Relaxed surfaces of BrNb8C3P5TaS (R3m)

Miller indices refer to the conventional cell with roughly a = 3.3 Å, c = 91.4 Å. A slab's termination, or an adsorbate's site, needn't be the most stable one. Unless it was free, the lattice is the bulk crystal's, which may come from another functional.

A (0001) slab (1 Br, 3 C, 8 Nb, 5 P, 1 S and 1 Ta atoms), relaxed in r2SCAN+D4 with the first 12 atoms held:
19
Lattice="3.2961 0 0 -1.6481 2.8545 0 0 0 42.3529" pbc="T T F"
Nb 1.648 0.952 11.765
P 0 1.903 13.487
Nb 1.648 0.952 15.132
P 0 1.903 16.759
Nb 1.648 0.952 18.523
C 0 0 19.668
Nb 0 1.903 20.811
P 1.648 0.952 22.579
Nb 0 1.903 24.191
P 1.648 0.952 25.876
Nb 0 1.903 27.539
P 1.648 0.952 29.179
Br 0 0 7.436
Nb 0 1.903 9.437
C 0 0 10.552
Nb 0 1.903 30.925
C 0 0 32.062
Ta 1.648 0.952 33.293
S 0 0 34.906
